Relaxed structures: Fm-3m Ag(100) on Pa-3 PtP2(100)

4 cells of Ag(100) on 1 of PtP2(100), with [01-1] along [010]; the film is strained by −1.1% and −1.1% in the plane and +1.4% along its normal. The learned potential PET-MAD placed the film on the substrate, for up to three pairs of terminations. DFT then relaxed up to 6 Å on each side of the interface, with the rest of the substrate held and the rest of the film rigid, and the same atoms of each slab alone.

The interface (Ag24P32Pt16), relaxed in r2SCAN+rVV10:
72
Lattice="5.7128 0 0 0 5.7128 0 0 0 48" pbc="T T F"
P 5.02 0.727 7.277
P 3.548 3.588 7.282
Pt 2.9 0.003 7.96
Pt 5.668 2.86 7.958
P 2.221 2.241 8.38
P 0.633 5.098 8.382
P 5.078 2.217 10.103
P 3.492 5.073 10.106
Pt 2.852 2.851 10.715
Pt 0.004 5.709 10.716
P 2.219 0.636 11.323
P 0.638 3.492 11.322
P 5.085 0.628 12.928
P 3.484 3.484 12.928
Pt 2.856 0 13.556
Pt 0 2.856 13.556
P 2.228 2.228 14.184
P 0.628 5.085 14.184
P 5.085 2.228 15.784
P 3.484 5.085 15.784
Pt 0 0 16.412
Pt 2.856 2.856 16.412
P 2.228 0.628 17.04
P 0.628 3.484 17.04
P 5.085 0.628 18.641
P 3.484 3.484 18.641
Pt 2.856 0 19.268
Pt 0 2.856 19.268
P 2.228 2.228 19.896
P 0.628 5.085 19.896
P 5.085 2.228 21.497
P 3.484 5.085 21.497
Pt 0 0 22.125
Pt 2.856 2.856 22.125
P 2.228 0.628 22.753
P 0.628 3.484 22.753
P 5.082 0.635 24.358
P 3.488 3.491 24.358
Pt 2.86 0 24.978
Pt 5.711 2.857 24.978
P 2.22 2.223 25.596
P 0.637 5.08 25.596
P 5.062 2.262 27.257
P 3.508 5.119 27.257
Pt 0.02 0.047 27.78
Pt 2.836 2.903 27.78
P 2.197 0.706 28.399
P 0.66 3.562 28.399
Ag 5.706 1.786 30.364
Ag 2.863 4.642 30.364
Ag 2.916 1.816 30.512
Ag 5.653 4.673 30.512
Ag 1.432 0.374 32.513
Ag 4.296 0.374 32.514
Ag 1.424 3.231 32.512
Ag 4.274 3.231 32.514
Ag 0.003 1.804 34.578
Ag 2.856 1.801 34.563
Ag 0 4.658 34.563
Ag 2.853 4.66 34.578
Ag 1.428 0.375 36.642
Ag 4.285 0.375 36.642
Ag 1.428 3.231 36.642
Ag 4.285 3.231 36.642
Ag 2.854 1.801 38.721
Ag 5.711 1.801 38.721
Ag 2.854 4.657 38.721
Ag 5.711 4.657 38.721
Ag 1.425 0.374 40.76
Ag 4.282 0.374 40.76
Ag 1.425 3.231 40.76
Ag 4.282 3.231 40.76

The strained slab of Fm-3m Ag(100) alone (Ag24), relaxed in r2SCAN+rVV10:
24
Lattice="5.7128 0 0 0 5.7128 0 0 0 24" pbc="T T F"
Ag 2.856 1.804 6.846
Ag 5.712 1.804 6.846
Ag 2.856 4.66 6.846
Ag 5.712 4.66 6.846
Ag 1.428 0.374 8.886
Ag 4.285 0.374 8.886
Ag 1.428 3.231 8.886
Ag 4.285 3.231 8.886
Ag 0.001 1.803 10.964
Ag 2.857 1.803 10.964
Ag 0.001 4.659 10.964
Ag 2.857 4.659 10.964
Ag 1.43 0.375 13.036
Ag 4.287 0.375 13.036
Ag 1.43 3.231 13.036
Ag 4.287 3.231 13.036
Ag 0 1.802 15.115
Ag 2.857 1.802 15.115
Ag 0 4.658 15.115
Ag 2.857 4.658 15.115
Ag 1.428 0.375 17.154
Ag 4.284 0.375 17.154
Ag 1.428 3.231 17.154
Ag 4.284 3.231 17.154
